Relaxed structures from a DFT study of Ge on N's site at the I1 stacking fault on (0001) in AlN (P63mc)

They can include metastable forms and reference structures, such as a clean host or a free molecule. Learned potentials proposed many of the starting structures, and made any amorphous part.

A guest at one site (Al132GeN131, charge -1), relaxed in r2SCAN:
264
Lattice="9.3213 -5.3817 0 0 10.7633 0 -1.5536 0.8969 27.4203" pbc="T T T"
N 4.667 -2.692 1.845
N 7.764 -2.687 1.838
N 6.22 -0.002 1.845
N 4.665 2.695 1.838
N 7.762 2.689 1.845
N 0.001 5.39 1.845
N 3.107 5.39 1.845
N 6.209 5.38 1.845
N 1.554 8.069 1.838
N 3.11 0 1.852
N 1.554 2.696 1.852
N -0.003 10.763 1.852
Al 7.757 -4.478 2.436
Al 1.554 0.899 2.443
Al 4.672 0.904 2.436
Al -0.01 3.596 2.436
Al 3.118 3.596 2.436
Al -0.001 8.959 2.436
Al 3.108 8.959 2.436
Al 6.215 -1.793 2.454
Al 7.768 0.899 2.455
Al 6.214 3.589 2.454
Al 1.554 6.281 2.454
Al 4.661 6.28 2.455
N 7.747 -4.473 4.315
N 6.215 -1.793 4.346
N 1.554 0.899 4.339
N 4.682 0.908 4.316
N 7.768 0.899 4.345
N -0.019 3.603 4.315
N 3.126 3.603 4.315
N 6.214 3.589 4.346
N 1.554 6.281 4.346
N 4.661 6.28 4.345
N -0.002 8.948 4.316
N 3.109 8.948 4.316
Al 3.142 -0.018 4.877
Al 1.554 2.733 4.877
Al -0.034 10.745 4.877
Al 4.664 -2.691 4.953
Al 7.771 -2.691 4.952
Al 6.218 0 4.953
Al 4.658 2.691 4.952
Al 7.765 2.691 4.953
Al 0 5.387 4.953
Al 3.108 5.387 4.953
Al 6.212 5.382 4.953
Al 1.554 8.077 4.952
N 3.165 -0.032 6.729
N 1.554 2.759 6.729
N -0.058 10.731 6.729
N 4.673 -2.692 6.844
N 6.223 -0.008 6.844
N 7.756 2.689 6.844
N 0.004 5.396 6.844
N 3.104 5.396 6.844
N 6.206 5.374 6.844
N 7.784 -2.698 6.854
N 4.645 2.683 6.854
N 1.554 8.093 6.854
Al 1.554 0.899 7.13
Al 7.768 0.899 7.446
Al 4.661 6.28 7.446
Al 3.12 -1.777 7.454
Al 6.229 -1.8 7.456
Al 4.654 0.88 7.454
Al 0.02 3.593 7.454
Al 3.088 3.593 7.454
Al 6.2 3.581 7.456
Al 1.554 6.297 7.456
Al 7.775 6.261 7.454
Al -0.012 8.987 7.454
N 7.768 0.899 9.341
N 4.661 6.28 9.341
N 6.251 -1.813 9.362
Ge 1.554 0.899 9.364
N 4.781 0.871 9.355
N 6.178 3.569 9.362
N -0.036 3.707 9.355
N 3.144 3.707 9.355
N 1.554 6.322 9.362
N 7.648 6.253 9.355
N -0.084 8.881 9.355
N 3.191 8.881 9.355
Al 7.815 -2.716 9.949
Al 4.614 2.666 9.949
Al 1.554 8.128 9.949
Al 6.284 -0.028 9.955
Al 7.708 2.647 9.955
Al 6.145 5.354 9.955
Al -0.009 5.458 9.955
Al 3.117 5.458 9.955
Al 4.721 8.029 9.955
Al 3.359 -0.144 10.06
Al 1.554 2.983 10.06
Al -0.251 10.62 10.06
N 7.783 -2.698 11.867
N 3.201 -0.053 11.949
N 6.24 -0.01 11.866
N 4.646 2.684 11.867
N 7.746 2.676 11.866
N 1.554 2.801 11.949
N -0.003 5.411 11.866
N 3.111 5.411 11.866
N 6.189 5.372 11.866
N 1.554 8.091 11.867
N 4.684 8.058 11.866
N -0.094 10.711 11.949
Al 1.554 0.899 12.257
Al 6.227 -1.799 12.449
Al 6.202 3.582 12.449
Al 1.554 6.295 12.449
Al 4.696 0.896 12.485
Al 7.768 0.899 12.465
Al -0.015 3.621 12.485
Al 3.122 3.621 12.485
Al 4.661 6.28 12.465
Al 7.733 6.277 12.485
Al -0.02 8.942 12.485
Al 3.127 8.942 12.485
N 1.554 0.899 14.305
N 7.751 -4.476 14.392
N 6.212 -1.791 14.369
N 4.678 0.906 14.392
N 7.768 0.899 14.38
N -0.015 3.6 14.392
N 3.122 3.6 14.392
N 6.217 3.591 14.369
N 1.554 6.277 14.369
N 4.661 6.28 14.38
N -0.002 8.953 14.392
N 3.109 8.953 14.392
Al 1.554 -0.88 14.937
Al 0.013 1.788 14.937
Al 3.095 1.788 14.937
Al 6.208 -3.578 14.976
Al 4.659 -0.894 14.963
Al 7.758 -0.893 14.976
Al 6.221 1.803 14.977
Al 1.554 4.484 14.963
Al 4.671 4.488 14.977
Al 7.77 4.488 14.963
Al 0.004 7.168 14.977
Al 3.104 7.168 14.977
N 6.211 -3.582 16.873
N 1.554 -0.892 16.85
N 4.661 -0.895 16.864
N 7.763 -0.894 16.873
N 0.004 1.794 16.85
N 3.104 1.794 16.85
N 6.219 1.8 16.873
N 1.554 4.486 16.864
N 4.667 4.488 16.873
N 7.768 4.487 16.864
N 0.002 7.172 16.873
N 3.106 7.172 16.873
Al 7.771 -4.481 17.435
Al 3.104 -1.791 17.435
Al 1.554 0.899 17.434
Al 4.658 0.901 17.435
Al 0 3.585 17.435
Al 3.108 3.586 17.435
Al 0.004 8.973 17.435
Al 6.211 -1.79 17.45
Al 7.768 0.899 17.451
Al 6.219 3.592 17.451
Al 1.554 6.276 17.451
Al 4.661 6.28 17.451
N 7.769 -4.482 19.337
N 3.106 -1.792 19.338
N 6.213 -1.791 19.347
N 1.554 0.899 19.336
N 4.66 0.9 19.338
N 7.768 0.899 19.347
N 0 3.588 19.337
N 3.108 3.588 19.337
N 6.216 3.59 19.347
N 1.554 6.279 19.347
N 4.661 6.28 19.347
N 0.002 8.972 19.337
Al 6.216 -3.586 19.924
Al 1.554 -0.894 19.921
Al 4.659 -0.894 19.922
Al 7.769 -0.896 19.924
Al 0.001 1.795 19.921
Al 3.106 1.795 19.921
Al 6.213 1.795 19.924
Al 1.554 4.483 19.922
Al 4.66 4.485 19.924
Al 7.771 4.488 19.922
Al 0.001 7.179 19.924
Al 3.107 7.179 19.924
N 6.216 -3.586 21.821
N 1.554 -0.894 21.818
N 4.66 -0.895 21.819
N 7.769 -0.896 21.821
N 0.001 1.795 21.819
N 3.107 1.795 21.818
N 6.214 1.795 21.82
N 1.554 4.485 21.819
N 4.66 4.486 21.821
N 7.769 4.487 21.819
N 0 7.179 21.821
N 3.107 7.178 21.82
Al 7.769 -4.483 22.407
Al 3.107 -1.791 22.406
Al 6.215 -1.792 22.406
Al 1.554 0.899 22.406
Al 4.66 0.899 22.406
Al 7.768 0.898 22.405
Al 0.001 3.589 22.407
Al 3.107 3.589 22.407
Al 6.215 3.59 22.404
Al 1.554 6.28 22.404
Al 4.661 6.281 22.405
Al 0.001 8.972 22.407
N 7.769 -4.483 24.302
N 3.107 -1.792 24.299
N 6.215 -1.792 24.3
N 1.554 0.899 24.301
N 4.66 0.899 24.299
N 7.768 0.898 24.299
N 0 3.589 24.302
N 3.107 3.589 24.301
N 6.215 3.59 24.298
N 1.554 6.28 24.298
N 4.661 6.281 24.299
N 0.001 8.972 24.301
Al 6.214 -3.586 24.891
Al 1.554 -0.895 24.892
Al 4.66 -0.895 24.888
Al 7.768 -0.895 24.891
Al 0 1.796 24.894
Al 3.108 1.795 24.892
Al 6.215 1.796 24.889
Al 1.554 4.487 24.891
Al 4.662 4.487 24.888
Al 7.768 4.487 24.891
Al 0 7.177 24.888
Al 3.107 7.177 24.889
N 6.214 -3.587 26.783
N 1.555 -0.895 26.784
N 4.66 -0.895 26.778
N 7.768 -0.894 26.783
N 0 1.796 26.787
N 3.108 1.795 26.784
N 6.214 1.796 26.779
N 1.553 4.488 26.784
N 4.662 4.487 26.777
N 7.767 4.486 26.784
N 0 7.176 26.777
N 3.107 7.177 26.779
Al 7.767 -4.484 27.38
Al 3.11 -1.794 27.377
Al 6.212 -1.791 27.373
Al 1.555 0.898 27.38
Al 4.664 0.897 27.377
Al 7.768 0.902 27.377
Al 0 3.591 27.38
Al 3.11 3.591 27.373
Al 6.211 3.588 27.377
Al 1.554 6.284 27.377
Al 4.658 6.278 27.377
Al 0 8.968 27.373

A guest at one site (Al132GeN131, charge -1), relaxed in r2SCAN:
264
Lattice="9.3213 -5.3817 0 0 10.7633 0 -1.5536 0.8969 27.4203" pbc="T T T"
N 4.661 -2.692 1.87
N 7.649 -2.664 1.885
N 3.142 -0.118 1.886
N 6.178 0.02 1.89
Ge 1.554 2.69 1.891
N 4.78 2.718 1.885
N 7.768 2.69 1.87
N 6.25 5.402 1.89
N -0.084 5.47 1.885
N 3.191 5.47 1.885
N 1.554 8.03 1.89
N -0.035 10.645 1.886
Al 7.814 -4.459 2.477
Al 6.145 -1.765 2.483
Al 4.615 0.923 2.477
Al 7.708 0.941 2.483
Al 6.283 3.617 2.483
Al 1.554 6.225 2.477
Al 4.721 6.323 2.483
Al -0.009 8.894 2.483
Al 3.116 8.894 2.483
Al 9.072 -1.65 2.592
Al 1.554 0.608 2.592
Al 3.357 3.731 2.592
N 7.78 -4.479 4.394
N 6.19 -1.784 4.394
N 4.649 0.903 4.394
N 7.747 0.912 4.394
N 6.239 3.597 4.394
N 1.554 6.264 4.394
N 4.682 6.294 4.394
N -0.003 8.943 4.395
N 3.11 8.943 4.395
N 1.554 0.791 4.485
N -0.091 3.64 4.485
N 3.199 3.64 4.485
Al 1.554 2.69 4.797
Al 4.661 -2.692 4.992
Al 7.732 -2.693 5.012
Al 3.126 -0.031 5.012
Al 6.204 0.005 4.978
Al 4.697 2.689 5.012
Al 7.768 2.69 4.992
Al -0.017 5.413 5.012
Al 3.124 5.413 5.012
Al 6.224 5.387 4.978
Al 1.554 8.06 4.978
Al -0.019 10.732 5.012
N 1.554 2.69 6.809
N 4.661 -2.692 6.892
N 7.748 -2.702 6.905
N 3.126 -0.013 6.905
N 6.217 -0.002 6.884
N 4.68 2.68 6.905
N 7.768 2.69 6.892
N -0.001 5.403 6.905
N 3.109 5.403 6.905
N 6.212 5.379 6.884
N 1.554 8.074 6.884
N -0.018 10.75 6.905
Al 1.554 0.908 7.419
Al 0.011 3.581 7.419
Al 3.097 3.581 7.419
Al 6.21 -1.792 7.476
Al 4.668 0.892 7.479
Al 7.763 0.898 7.476
Al 6.219 3.59 7.476
Al 1.554 6.286 7.479
Al 4.666 6.28 7.476
Al 7.761 6.274 7.479
Al 0.001 8.963 7.476
Al 3.107 8.963 7.476
N 1.554 0.899 9.341
N 0.002 3.586 9.341
N 3.105 3.586 9.341
N 6.211 -1.791 9.373
N 4.663 0.895 9.374
N 7.764 0.897 9.373
N 6.217 3.59 9.373
N 1.554 6.281 9.374
N 4.665 6.279 9.373
N 7.765 6.276 9.374
N 0.001 8.964 9.373
N 3.106 8.964 9.373
Al 7.773 -2.688 9.936
Al 0.005 0.002 9.936
Al 3.102 0.002 9.936
Al 1.554 2.69 9.926
Al 4.656 2.693 9.936
Al 0 5.375 9.936
Al 3.108 5.375 9.936
Al 4.661 -2.692 9.952
Al 6.213 0 9.955
Al 7.768 2.69 9.952
Al 6.216 5.382 9.955
Al 1.554 8.07 9.955
N 4.661 -2.692 11.849
N 7.77 -2.69 11.839
N 0.002 0 11.839
N 3.105 0 11.839
N 6.214 -0.001 11.85
N 1.554 2.69 11.832
N 4.659 2.692 11.839
N 7.768 2.69 11.849
N 0 5.378 11.839
N 3.108 5.378 11.839
N 6.215 5.381 11.85
N 1.554 8.071 11.85
Al 7.77 -4.484 12.423
Al 3.107 -1.793 12.427
Al 6.217 -1.796 12.427
Al 1.554 0.898 12.422
Al 4.658 0.898 12.423
Al 7.77 0.895 12.427
Al 0.002 3.586 12.422
Al 3.105 3.586 12.422
Al 6.212 3.586 12.427
Al 1.554 6.275 12.423
Al 4.659 6.277 12.427
Al 0 8.971 12.427
N 7.769 -4.485 14.334
N 3.107 -1.793 14.336
N 6.216 -1.795 14.337
N 1.553 0.898 14.333
N 4.66 0.897 14.334
N 7.769 0.895 14.337
N 0.001 3.586 14.334
N 3.106 3.586 14.333
N 6.213 3.586 14.336
N 1.554 6.277 14.334
N 4.66 6.277 14.337
N 0 8.97 14.337
Al 1.554 -0.896 14.934
Al 4.662 -0.898 14.934
Al 7.769 -0.899 14.935
Al 0 1.793 14.935
Al 3.107 1.793 14.934
Al 6.215 1.792 14.934
Al 1.554 4.484 14.935
Al 4.659 4.483 14.934
Al 7.767 4.485 14.934
Al 0.001 7.175 14.935
Al 3.106 7.175 14.934
Al 6.215 7.174 14.935
N 6.215 -3.589 16.829
N 1.554 -0.897 16.827
N 4.661 -0.898 16.827
N 7.769 -0.898 16.83
N 0 1.794 16.829
N 3.107 1.793 16.828
N 6.215 1.793 16.827
N 1.553 4.484 16.829
N 4.66 4.483 16.827
N 7.767 4.485 16.827
N 0.001 7.174 16.829
N 3.106 7.175 16.827
Al 7.768 -4.486 17.419
Al 3.107 -1.794 17.417
Al 6.214 -1.794 17.419
Al 1.553 0.896 17.419
Al 4.661 0.896 17.416
Al 7.768 0.896 17.419
Al 0 3.587 17.421
Al 3.107 3.587 17.419
Al 6.214 3.587 17.417
Al 1.554 6.278 17.419
Al 4.66 6.277 17.416
Al 0 8.97 17.416
N 3.107 -1.795 19.307
N 6.214 -1.794 19.311
N 1.553 0.895 19.312
N 4.661 0.896 19.306
N 7.767 0.896 19.311
N 0 3.587 19.315
N 3.108 3.588 19.312
N 6.214 3.587 19.307
N 1.555 6.278 19.312
N 4.66 6.277 19.306
N 7.768 6.277 19.312
N 0 8.97 19.305
Al 4.658 -0.896 19.905
Al 7.767 -0.897 19.908
Al 0 1.792 19.908
Al 3.11 1.792 19.901
Al 6.211 1.795 19.905
Al 1.555 4.485 19.908
Al 4.664 4.486 19.905
Al 7.768 4.48 19.905
Al 0 7.178 19.901
Al 3.11 7.176 19.905
Al 6.212 7.173 19.901
Al 1.553 9.862 19.905
N 4.655 -0.894 21.794
N 7.765 -0.896 21.8
N 0 1.79 21.8
N 3.112 1.79 21.786
N 6.209 1.796 21.794
N 1.557 4.486 21.8
N 4.666 4.487 21.794
N 7.768 4.477 21.794
N 0 7.18 21.786
N 3.113 7.178 21.794
N 6.21 7.172 21.786
N 1.553 9.859 21.794
Al 3.107 -1.795 22.404
Al 6.203 -1.8 22.384
Al 1.564 0.889 22.384
Al 4.66 0.896 22.403
Al 7.767 0.909 22.384
Al 0 3.587 22.392
Al 3.118 3.582 22.384
Al 6.214 3.587 22.404
Al 1.555 6.29 22.384
Al 4.661 6.278 22.403
Al 7.758 6.271 22.384
Al 0 8.968 22.403
N 3.107 -1.795 24.294
N 6.194 -1.805 24.264
N 1.573 0.883 24.264
N 4.66 0.897 24.295
N 7.766 0.919 24.264
N 0 3.587 24.287
N 3.128 3.577 24.264
N 6.214 3.587 24.294
N 1.556 6.301 24.264
N 4.661 6.278 24.295
N 7.749 6.265 24.264
N 0 8.968 24.295
Al 7.733 -0.878 24.825
Al 0 1.753 24.826
Al 1.588 4.504 24.825
Al 6.217 -3.587 24.901
Al 4.658 -0.897 24.902
Al 3.104 1.795 24.902
Al 6.212 1.795 24.902
Al 4.664 4.485 24.902
Al 7.768 4.481 24.902
Al 0 7.172 24.901
Al 3.11 7.177 24.902
Al 1.554 9.863 24.902
N 7.71 -0.864 26.677
N 0 1.726 26.677
N 1.612 4.518 26.677
N 6.231 -3.579 26.804
N 4.652 -0.889 26.793
N 3.091 1.802 26.804
N 6.202 1.796 26.793
N 4.669 4.493 26.793
N 7.771 4.472 26.793
N 0 7.156 26.804
N 3.119 7.178 26.793
N 1.55 9.854 26.793
Al 0 3.587 27.079
Al 3.107 -1.795 27.395
Al 6.222 -1.776 27.404
Al -1.533 0.893 27.404
Al 1.533 0.894 27.404
Al 4.647 0.904 27.405
Al 7.755 0.88 27.404
Al 3.099 3.606 27.404
Al 6.214 3.587 27.395
Al 1.566 6.261 27.404
Al 4.675 6.286 27.405
Al 0 8.952 27.405

A guest at one site (Al132GeN131, charge -1), relaxed in r2SCAN:
264
Lattice="9.3213 -5.3817 0 0 10.7633 0 -1.5536 0.8969 27.4203" pbc="T T T"
Al 3.356 -0.144 0.102
Al 1.553 2.979 0.101
Al 9.071 5.237 0.102
N 7.779 -2.698 1.903
N 6.238 -0.01 1.904
N 4.648 2.684 1.903
N 7.746 2.675 1.904
N -0.004 5.408 1.904
N 3.11 5.408 1.904
N 6.189 5.371 1.904
N 1.553 8.086 1.903
N 4.681 8.057 1.904
N 3.198 -0.053 1.994
N 1.553 2.796 1.994
N -0.092 10.71 1.994
Al 1.553 0.897 2.306
Al 6.224 -1.8 2.487
Al 4.696 0.898 2.522
Al 7.767 0.897 2.502
Al -0.02 3.618 2.522
Al 3.126 3.618 2.522
Al 6.204 3.582 2.487
Al 1.553 6.29 2.487
Al 4.66 6.278 2.502
Al 7.731 6.28 2.522
Al -0.017 8.937 2.522
Al 3.123 8.937 2.522
N 1.553 0.897 4.319
N 6.211 -1.793 4.394
N 4.68 0.907 4.415
N 7.767 0.897 4.402
N -0.019 3.6 4.415
N 3.125 3.6 4.415
N 6.216 3.589 4.394
N 1.553 6.276 4.394
N 4.66 6.278 4.402
N 7.748 6.288 4.415
N -0.002 8.947 4.415
N 3.108 8.947 4.415
Al 0.01 0.006 4.929
Al 3.096 0.006 4.929
Al 1.553 2.678 4.929
Al 4.665 -2.693 4.985
Al 7.76 -2.687 4.988
Al 6.218 -0.003 4.985
Al 4.668 2.695 4.988
Al 7.762 2.688 4.985
Al 0 5.387 4.985
Al 3.106 5.387 4.985
Al 6.209 5.378 4.985
Al 1.553 8.064 4.988
N 4.664 -2.692 6.883
N 7.765 -2.69 6.884
N 0.002 0.001 6.85
N 3.104 0.001 6.851
N 6.217 -0.003 6.883
N 1.553 2.688 6.85
N 4.663 2.692 6.884
N 7.763 2.69 6.883
N 0.001 5.386 6.883
N 3.105 5.386 6.883
N 6.211 5.378 6.883
N 1.553 8.069 6.884
Al 7.772 -4.488 7.446
Al 3.107 -1.788 7.446
Al 1.553 0.897 7.435
Al 4.655 0.893 7.446
Al 0.005 3.585 7.446
Al 3.101 3.585 7.446
Al -0.001 8.975 7.446
Al 6.215 -1.795 7.464
Al 7.767 0.897 7.462
Al 6.212 3.587 7.464
Al 1.553 6.28 7.464
Al 4.66 6.278 7.462
N 7.769 -4.486 9.348
N 3.107 -1.792 9.348
N 1.553 0.897 9.341
N 4.658 0.895 9.348
N 0.002 3.587 9.348
N 3.104 3.587 9.348
N -0.001 8.972 9.348
N 6.214 -1.794 9.359
N 7.767 0.897 9.358
N 6.213 3.588 9.359
N 1.553 6.279 9.359
N 4.66 6.278 9.358
Al 4.658 -2.69 9.936
Al 7.77 -2.693 9.932
Al 0.001 0.001 9.932
Al 3.104 0.001 9.931
Al 6.212 0.001 9.936
Al 1.553 2.689 9.932
Al 4.657 2.689 9.932
Al 7.769 2.692 9.936
Al 0 5.379 9.936
Al 3.106 5.379 9.936
Al 6.216 5.383 9.936
Al 1.553 8.075 9.932
N 4.659 -2.69 11.832
N 7.768 -2.692 11.831
N 0 0 11.83
N 3.105 0.001 11.829
N 6.212 0 11.832
N 1.553 2.689 11.83
N 4.659 2.69 11.83
N 7.769 2.691 11.832
N -0.001 5.38 11.833
N 3.107 5.38 11.832
N 6.215 5.383 11.833
N 1.553 8.073 11.83
Al 7.768 -4.485 12.419
Al 3.105 -1.793 12.417
Al 6.214 -1.794 12.417
Al 1.553 0.897 12.419
Al 4.659 0.897 12.417
Al 7.767 0.896 12.417
Al 0 3.586 12.419
Al 3.106 3.587 12.418
Al 6.214 3.588 12.416
Al 1.553 6.278 12.416
Al 4.66 6.279 12.417
Al 0 8.97 12.418
N 7.768 -4.485 14.327
N 3.106 -1.794 14.324
N 6.214 -1.794 14.325
N 1.553 0.897 14.327
N 4.659 0.897 14.324
N 7.767 0.896 14.324
N 0 3.587 14.327
N 3.106 3.587 14.326
N 6.214 3.587 14.323
N 1.553 6.278 14.323
N 4.66 6.279 14.324
N 0 8.97 14.326
Al 1.553 -0.897 14.929
Al 4.66 -0.897 14.926
Al 7.768 -0.897 14.929
Al 0 1.794 14.931
Al 3.107 1.793 14.929
Al 6.213 1.794 14.927
Al 1.553 4.485 14.929
Al 4.661 4.485 14.926
Al 7.766 4.484 14.929
Al -0.001 7.175 14.926
Al 3.107 7.176 14.927
Al 6.214 7.175 14.929
N 1.554 -0.897 16.821
N 4.659 -0.897 16.815
N 7.768 -0.896 16.821
N 0 1.794 16.825
N 3.107 1.793 16.821
N 6.214 1.794 16.817
N 1.553 4.486 16.821
N 4.661 4.485 16.815
N 7.766 4.484 16.821
N -0.001 7.175 16.815
N 3.107 7.175 16.817
N 6.213 7.174 16.821
Al 3.11 -1.796 17.414
Al 6.211 -1.793 17.41
Al 1.554 0.896 17.417
Al 4.663 0.895 17.414
Al 7.767 0.9 17.414
Al 0 3.589 17.417
Al 3.109 3.589 17.41
Al 6.211 3.586 17.414
Al 1.553 6.282 17.414
Al 4.657 6.277 17.414
Al 7.766 6.278 17.417
Al -0.001 8.967 17.41
N 3.112 -1.797 19.303
N 6.209 -1.792 19.295
N 1.556 0.895 19.31
N 4.666 0.893 19.303
N 7.767 0.903 19.303
N -0.001 3.591 19.309
N 3.111 3.59 19.295
N 6.208 3.584 19.303
N 1.553 6.285 19.303
N 4.655 6.275 19.303
N 7.764 6.277 19.309
N -0.001 8.964 19.295
Al 4.661 -0.897 19.912
Al 7.757 -0.89 19.893
Al -0.001 1.794 19.901
Al 3.118 1.799 19.893
Al 6.214 1.794 19.913
Al 1.563 4.492 19.893
Al 4.66 4.484 19.912
Al 7.766 4.472 19.893
Al -0.001 7.176 19.912
Al 3.107 7.175 19.913
Al 6.202 7.181 19.893
Al 1.554 9.854 19.893
N 4.661 -0.898 21.804
N 7.748 -0.884 21.773
N -0.001 1.794 21.796
N 3.127 1.804 21.773
N 6.214 1.794 21.804
N 1.572 4.498 21.773
N 4.659 4.484 21.804
N 7.765 4.462 21.773
N -0.001 7.176 21.804
N 3.107 7.175 21.804
N 6.193 7.185 21.773
N 1.555 9.843 21.773
Al 1.588 0.877 22.335
Al -0.001 3.628 22.335
Al 7.732 6.258 22.335
Al 3.109 -1.796 22.411
Al 6.217 -1.796 22.411
Al 4.663 0.896 22.411
Al 7.767 0.9 22.411
Al 3.104 3.586 22.411
Al 6.211 3.586 22.411
Al 1.553 6.282 22.411
Al 4.657 6.277 22.411
Al -0.001 8.973 22.411
N 1.611 0.863 24.186
N -0.001 3.655 24.186
N 7.709 6.245 24.186
N 3.119 -1.797 24.302
N 6.23 -1.803 24.313
N 4.669 0.888 24.302
N 7.771 0.909 24.302
N 3.09 3.578 24.313
N 6.202 3.585 24.302
N 1.55 6.29 24.302
N 4.652 6.269 24.302
N -0.001 8.988 24.313
Al 0 1.794 24.588
Al 1.566 -0.881 24.913
Al 4.674 -0.905 24.914
Al 7.788 -0.894 24.913
Al 3.099 1.775 24.913
Al 6.214 1.794 24.904
Al 1.533 4.487 24.913
Al 4.646 4.476 24.914
Al 7.755 4.501 24.913
Al -0.001 7.192 24.914
Al 3.107 7.175 24.904
Al 6.222 7.156 24.913
N 4.696 -0.918 26.82
N 7.732 -0.78 26.815
Ge 0 1.794 26.821
N 3.226 1.766 26.815
N 6.214 1.794 26.8
N 7.683 4.395 26.815
N 4.624 4.464 26.82
N 1.588 4.602 26.815
N 6.095 7.147 26.815
N -0.001 7.217 26.82
N 3.107 7.175 26.8
N 1.637 9.777 26.815
Al 6.26 -1.821 27.407
Al 4.729 0.867 27.413
Al 7.758 0.971 27.413
Al 6.154 3.543 27.413
Al 3.061 3.561 27.407
Al 4.591 6.249 27.413
Al 1.562 6.353 27.413
Al 3.167 8.924 27.413
Al -0.001 9.022 27.407
